Relaxed structures: Fm-3m Ir(111) on Pm-3m PdCu3(111)

4 cells of Ir(111) on 1 of PdCu3(111), with [1-10] along [10-1]; the film is strained by −4.4% and −4.4% in the plane and +2.3% along its normal. The learned potential PET-MAD placed the film on the substrate, for up to three pairs of terminations. DFT then relaxed up to 6 Å on each side of the interface, with the rest of the substrate held and the rest of the film rigid, and the same atoms of each slab alone.

The interface (Cu18Ir24Pd6), relaxed in r2SCAN+rVV10:
48
Lattice="5.1834 0 0 -2.5917 4.489 0 0 0 38.4" pbc="T T F"
Pd 2.592 1.5 7.23
Cu -0.001 1.469 7.284
Cu -1.323 3.76 7.285
Cu 1.32 3.759 7.284
Cu 1.304 0.757 9.349
Cu 3.878 0.756 9.349
Cu 2.591 2.986 9.349
Pd 0 2.996 9.35
Pd 0.001 0.002 11.435
Cu 2.592 0 11.446
Cu -1.296 2.246 11.445
Cu 1.293 2.248 11.447
Cu 0.003 1.498 13.547
Pd 2.594 1.495 13.537
Cu -1.292 3.739 13.547
Cu 1.298 3.739 13.547
Cu 1.306 0.747 15.639
Cu 3.889 0.749 15.64
Cu 2.599 2.985 15.64
Pd 0.008 2.99 15.665
Pd 0.001 0.001 17.709
Cu 2.593 0.017 17.761
Cu 1.312 2.236 17.764
Cu 3.875 2.237 17.761
Ir 2.595 1.496 19.939
Ir 0.002 1.498 19.981
Ir -1.289 3.738 19.973
Ir 1.296 3.74 19.981
Ir 1.302 0.747 22.206
Ir 3.891 0.747 22.211
Ir 0.004 2.992 22.216
Ir 2.597 2.99 22.206
Ir -1.281 2.237 24.478
Ir 1.311 2.237 24.474
Ir -2.577 4.482 24.477
Ir 0.015 4.482 24.478
Ir 0.005 1.494 26.738
Ir 2.597 1.494 26.738
Ir -1.29 3.739 26.738
Ir 1.301 3.739 26.738
Ir 1.305 0.745 28.985
Ir 3.896 0.745 28.985
Ir 0.009 2.989 28.985
Ir 2.601 2.989 28.985
Ir -1.286 2.242 31.212
Ir 1.305 2.242 31.212
Ir -2.582 4.486 31.212
Ir 0.009 4.486 31.212

The strained slab of Fm-3m Ir(111) alone (Ir24), relaxed in r2SCAN+rVV10:
24
Lattice="5.1834 0 0 -2.5917 4.489 0 0 0 25.6" pbc="T T F"
Ir -0.006 1.501 7.183
Ir 2.585 1.501 7.183
Ir -1.302 3.746 7.183
Ir 1.29 3.746 7.183
Ir 1.3 0.746 9.412
Ir 3.891 0.746 9.412
Ir 0.004 2.991 9.412
Ir 2.595 2.991 9.413
Ir -1.286 2.24 11.671
Ir 1.305 2.24 11.671
Ir -2.582 4.484 11.671
Ir 0.01 4.484 11.671
Ir -0.001 1.497 13.934
Ir 2.591 1.497 13.934
Ir -1.296 3.742 13.934
Ir 1.295 3.742 13.934
Ir 1.299 0.748 16.181
Ir 3.89 0.748 16.181
Ir 0.003 2.992 16.181
Ir 2.595 2.992 16.181
Ir 0.003 0 18.408
Ir 2.595 0 18.408
Ir -1.292 2.245 18.408
Ir 1.299 2.245 18.408
